Relaxed crystal structures

RbBiMo2O8 (P21/c), relaxed in r2SCAN:
{"group": "P2_1/c", "cell": {"a": 11.698, "b": 12.089, "c": 5.274, "beta": 92.16}, "sites": [["Rb", "4e", 0.1193, 0.1255, 0.4844], ["Bi", "4e", 0.3795, 0.6223, 0.9935], ["Mo", "4e", 0.1577, 0.6462, 0.4989], ["Mo", "4e", 0.3849, 0.1133, 0.9784], ["O", "4e", 0.0627, 0.7258, 0.6717], ["O", "4e", 0.0805, 0.5528, 0.3184], ["O", "4e", 0.2323, 0.5633, 0.7394], ["O", "4e", 0.2761, 0.1946, 0.0846], ["O", "4e", 0.2765, 0.7092, 0.3167], ["O", "4e", 0.3222, 0.0258, 0.7384], ["O", "4e", 0.4495, 0.0387, 0.2456], ["O", "4e", 0.4938, 0.1972, 0.8477]]}

Rb2MoO4 (C2/m), relaxed in r2SCAN:
{"group": "C2/m", "cell": {"a": 12.853, "b": 6.23, "c": 7.841, "beta": 115.49}, "sites": [["Rb", "4i", 0.5114, 0, 0.2384], ["Rb", "4i", 0.8434, 0, 0.2548], ["Mo", "4i", 0.1736, 0, 0.2217], ["O", "4i", 0.3235, 0, 0.3726], ["O", "4i", 0.0894, 0, 0.351], ["O", "8j", 0.142, 0.2319, 0.078]]}

MoO3 (Pnma), relaxed in r2SCAN:
{"group": "Pbnm", "cell": {"a": 3.922, "b": 14.433, "c": 3.674}, "sites": [["Mo", "4c", 0.0775, 0.1012, 0.25], ["O", "4c", 0.4997, 0.4363, 0.25], ["O", "4c", 0.5186, 0.0864, 0.25], ["O", "4c", 0.0335, 0.2161, 0.25]]}

Rb2Mo3O10 (C2/c), relaxed in r2SCAN:
{"group": "C2/c", "cell": {"a": 14.17, "b": 8.177, "c": 9.227, "beta": 97.91}, "sites": [["Rb", "8f", 0.1817, 0.5853, 0.1592], ["Mo", "4e", 0, 0.2877, 0.25], ["Mo", "8f", 0.1079, 0.0717, 0.0226], ["O", "8f", 0.9753, 0.0797, 0.0932], ["O", "8f", 0.1192, 0.2249, 0.1812], ["O", "8f", 0.2001, 0.9396, 0.0817], ["O", "8f", 0.1418, 0.1896, 0.8855], ["O", "8f", 0.9483, 0.418, 0.117]]}

MoO3 (Ama2), relaxed in r2SCAN:
{"group": "Ama2", "cell": {"a": 6.689, "b": 9.552, "c": 3.968}, "sites": [["Mo", "4b", 0.25, 0.0819, 0.5], ["O", "4a", 0, 0, 0.4171], ["O", "4b", 0.25, 0.0673, 0.934], ["O", "4b", 0.25, 0.2565, 0.4386]]}

Rb2Mo2O7 (P-3m1), relaxed in r2SCAN:
{"group": "P-3m1", "cell": {"a": 6.2, "c": 7.907}, "sites": [["Rb", "2d", "2/3", "1/3", 0.4164], ["Mo", "2c", 0, 0, 0.2388], ["O", "1a", 0, 0, 0], ["O", "6i", 0.1515, 0.8485, 0.315]]}

RbBiMo2O8 (P-3m1), relaxed in r2SCAN:
{"group": "P-3m1", "cell": {"a": 6.031, "c": 7.819}, "sites": [["Rb", "1a", 0, 0, 0], ["Bi", "1b", 0, 0, 0.5], ["Mo", "2d", "1/3", "2/3", 0.238], ["O", "2d", "1/3", "2/3", 0.0182], ["O", "6i", 0.1715, 0.8285, 0.311]]}

Rb2MoO4 (Fd-3m), relaxed in r2SCAN:
{"group": "Fd-3m", "origin": 2, "cell": {"a": 10.313}, "sites": [["Rb", "16d", 0.5, 0.5, 0.5], ["Mo", "8a", 0.125, 0.125, 0.125], ["O", "32e", 0.2244, 0.2244, 0.2244]]}

Rb2O2 (Immm), relaxed in r2SCAN:
{"group": "Immm", "cell": {"a": 4.18, "b": 7.063, "c": 5.989}, "sites": [["Rb", "4g", 0, 0.2562, 0], ["O", "4i", 0, 0, 0.3743]]}

RbBiO2 (C2/c), relaxed in r2SCAN:
{"group": "C2/c", "cell": {"a": 8.093, "b": 8.504, "c": 5.981, "beta": 123.82}, "sites": [["Rb", "4e", 0, 0.6342, 0.25], ["Bi", "4e", 0, 0.0972, 0.25], ["O", "8f", 0.1817, 0.9404, 0.2148]]}

MoO3 (P63/m), relaxed in r2SCAN:
{"group": "P6_3/m", "cell": {"a": 10.746, "c": 3.693}, "sites": [["Mo", "6h", 0.3524, 0.4611, 0.25], ["O", "6h", 0.578, 0.4987, 0.25], ["O", "6h", 0.2152, 0.4998, 0.25], ["O", "6h", 0.2678, 0.2819, 0.25]]}
